Relaxed point defects in Ti4TaN4 (I4/m)

Each is one defect in a periodic cell, named by the atoms that it adds and removes. Nearby atoms may have rearranged, and its site needn't be the most stable one. Unless it was free, the lattice is the bulk crystal's, which may come from another functional.

One interstitial Cl atom (ClN32Ta8Ti32), relaxed in r2SCAN with the lattice free:
73
Lattice="-6.7428 6.7084 -0.001 6.7543 6.7199 0.0012 0.0044 6.7141 -8.5851" pbc="T T T"
Ta -0.166 13.382 -8.569
Ti 2.102 7.394 -6.475
N -2.634 8.049 -6.502
Ti -0.616 8.764 -6.466
N 1.392 9.389 -6.471
Ta -3.326 10.069 -6.49
Ta 3.427 10.085 -6.475
N -1.283 10.755 -6.476
N 5.468 10.772 -6.471
Ti -6.023 11.389 -6.472
Ti 0.722 11.376 -6.488
N -4.032 12.094 -6.482
N 2.739 12.122 -6.464
Ti -2.049 12.76 -6.46
Ti 4.735 12.774 -6.488
N 0.053 13.438 -6.465
N -2.64 14.759 -6.477
Ti -0.604 15.494 -6.489
N 1.392 16.102 -6.491
Ti 2.133 14.104 -6.212
N 2.086 7.4 -4.402
Ta 0.035 13.426 -4.373
N 0.721 4.692 -4.334
N -1.999 6.038 -4.334
Ta 0.029 6.711 -4.344
Ti -2.635 8.021 -4.309
Ti 4.097 8.033 -4.338
N -0.641 8.748 -4.336
Ti -5.417 9.42 -4.32
Ti 1.331 9.4 -4.336
Ti -1.263 10.736 -4.33
Ti 5.487 10.768 -4.331
N 0.724 11.396 -4.343
Ti -4.004 12.119 -4.34
Ti 2.763 12.113 -4.316
N -2.002 12.748 -4.342
N -0.635 15.476 -4.345
N 2.093 14.113 -4.248
Ti 2.112 7.402 -2.403
N -1.291 4.043 -2.199
Ti 0.719 4.683 -2.181
N 2.723 5.412 -2.19
Ti -2.05 6.026 -2.2
Ti -4.617 7.395 -2.206
N -2.648 8.044 -2.189
N 4.113 8.05 -2.19
Ti -0.638 8.758 -2.183
Ti 6.123 8.807 -2.219
N -5.363 9.403 -2.204
N 1.378 9.375 -2.176
Ta -3.321 10.086 -2.195
Ta 3.42 10.074 -2.189
N -1.273 10.751 -2.207
Ti 0.731 11.35 -2.212
N 2.726 12.105 -2.184
Ti -2.036 12.761 -2.198
N -0.574 2.065 -0.052
Ti 1.347 2.679 -0.053
Ti -1.264 4.028 -0.054
N 4.773 6.032 -0.052
Ta -6.676 6.71 -0.077
N -4.66 7.404 -0.051
Ti -2.68 8.039 -0.051
Ti 4.356 8.091 -0.067
Ti -1.268 10.746 -0.051
N 0.721 11.456 -0.05
N 0.73 4.703 -0.04
Ti 2.894 5.061 -0.042
Ti -4.003 5.432 -0.05
N -2.076 6.015 -0.034
Cl 2.145 7.334 -0.03
N -0.649 8.746 -0.04
Ti 1.297 9.583 -0.048
